Relaxed structures from a DFT study of the aqueous cleavage of the Si-O bond of SiF3-OB(OH)3⁻ (a cluster model of borosilicate glass) by acid hydrolysis with H3O⁺; 3 further explicit waters

They can include metastable forms and fragments. Learned potentials proposed many of the starting structures.

The reactants' complex (1 B, 3 F, 12 H, 8 O and 1 Si atoms, singlet), relaxed in B3LYP-D4 in a continuum of water:
25
pbc="F F F"
O 0.35 1.322 -0.175
B -0.064 0.232 -1.178
O 0.992 0.047 -2.141
O -1.328 0.69 -1.708
O -0.195 -1.048 -0.458
Si -0.37 -1.89 0.838
F 0.847 -2.889 1.084
F -1.661 -2.82 0.795
F -0.491 -1.035 2.176
O -1.504 2.006 1.491
O -3.189 0.276 0.271
O 3.213 -1.007 -0.933
O 2.526 0.686 1.066
H 1.2 1.098 0.344
H 1.132 0.835 -2.685
H -1.568 0.19 -2.502
H 2.871 -0.011 0.447
H -1.28 1.716 2.389
H -2.229 1.399 1.19
H -4.07 0.598 0.029
H -2.63 0.399 -0.537
H 3.034 -1.943 -0.756
H 2.431 -0.687 -1.449
H -0.368 1.605 0.496
H 2.353 0.231 1.905

The products' complex (1 B, 3 F, 12 H, 8 O and 1 Si atoms, singlet), relaxed in B3LYP-D4 in a continuum of water:
25
pbc="F F F"
O 1.401 0.72 -2.186
B 0.732 1.315 -1.086
O 1.488 0.96 0.224
O 0.561 2.718 -1.179
O -0.624 0.622 -0.905
Si 0.139 -2.449 1.227
F 1.555 -1.609 0.732
F -1.245 -3.319 1.688
F 0.993 -3.842 1.165
O 0.25 1.207 2.443
O 0.134 -1.551 2.636
O -2.26 0.871 -2.889
O -0.618 -1.885 -0.164
H 2.179 1.229 -2.454
H 1.663 -0.013 0.311
H 0.098 3.099 -0.42
H 0.205 0.236 2.626
H 0.771 1.587 3.167
H -2.672 1.749 -2.932
H -0.6 -0.357 -0.652
H -0.578 -1.79 3.25
H 1.007 1.197 1.103
H -1.796 0.772 -3.736
H -1.256 0.739 -1.695
H -1.527 -2.206 -0.274

An intermediate (1 B, 3 F, 12 H, 8 O and 1 Si atoms, singlet), relaxed in B3LYP-D4 in a continuum of water:
25
pbc="F F F"
O 1.345 0.326 -1.628
B 0.339 0.817 -0.729
O -0.975 0.766 -1.332
O 0.668 2.377 -0.434
O 0.473 0.253 0.577
Si -0.143 -0.804 1.62
F 0.9 -1.688 2.496
F -0.279 0.316 2.887
F -1.743 -1.092 1.701
O 2.083 -2.202 -1.007
O -0.178 2.951 1.943
O -1.742 -1.833 -1.602
O -0.112 -2.233 0.401
H 1.145 0.521 -2.555
H -1.649 1.188 -0.781
H 0.337 2.987 -1.115
H 1.925 -1.266 -1.296
H 2.913 -2.185 -0.507
H -1.068 3.335 1.983
H 0.3 2.672 0.472
H 0.776 -2.323 -0.078
H -2.687 -1.928 -1.409
H -1.57 -0.856 -1.617
H -0.259 2.062 2.348
H -0.8 -2.162 -0.338

An intermediate (1 B, 3 F, 12 H, 8 O and 1 Si atoms, singlet), relaxed in B3LYP-D4 in a continuum of water:
25
pbc="F F F"
O 0.086 1.603 0.239
B 0.749 0.836 -0.902
O 1.925 1.553 -1.227
O -0.292 0.976 -2.08
O 0.86 -0.548 -0.682
Si 0.661 -1.762 0.392
F 1.911 -1.168 1.449
F 1.577 -3.096 0.152
F -0.577 -2.497 -0.558
O -2.131 0.479 0.91
O -2.217 -0.674 -1.681
O -0.448 -1.653 1.645
O 1.623 1.398 2.303
H 0.682 1.626 1.069
H 2.562 0.992 -1.691
H -0.593 1.882 -2.267
H 1.896 0.472 2.121
H -1.735 -0.331 1.302
H -2.472 0.172 0.045
H -2.78 -0.96 -2.417
H -1.108 0.362 -1.99
H -0.066 -1.341 2.479
H -1.721 -1.467 -1.373
H -0.828 1.223 0.518
H 2.436 1.925 2.245

An intermediate (1 B, 3 F, 12 H, 8 O and 1 Si atoms, singlet), relaxed in B3LYP-D4 in a continuum of water:
25
pbc="F F F"
O -0.969 -0.497 -2.137
B 0.173 -0.047 -1.386
O 1.243 0.579 -2.091
O 0.829 -1.251 -0.69
O -0.385 0.882 -0.327
Si -1.8 0.732 0.911
F -0.674 0.335 2.021
F -3.013 0.673 2.057
F -1.994 2.335 0.716
O -0.907 -2.812 0.488
O -2.529 -0.4 -0.025
O 2.619 -0.384 0.95
O 1.643 2.224 0.81
H -0.76 -1.22 -2.746
H 0.93 1.338 -2.602
H 0.182 -1.887 -0.241
H -1.727 -2.286 0.419
H -1.088 -3.631 0
H 1.546 -0.975 -0.014
H 0.345 1.453 0.037
H -2.118 -0.551 -0.915
H 2.366 0.566 1.005
H 2.52 -0.73 1.851
H 1.425 2.692 1.632
H 2.144 2.859 0.274
